Relaxed crystal structures

IrSbS (P21/c), relaxed in r2SCAN:
{"group": "P2_1/c", "cell": {"a": 6.26, "b": 6.072, "c": 6.267, "beta": 103.6}, "sites": [["Ir", "4e", 0.266, 0.0116, 0.2576], ["S", "4e", 0.3576, 0.3767, 0.1475], ["Sb", "4e", 0.1489, 0.6238, 0.3544]]}
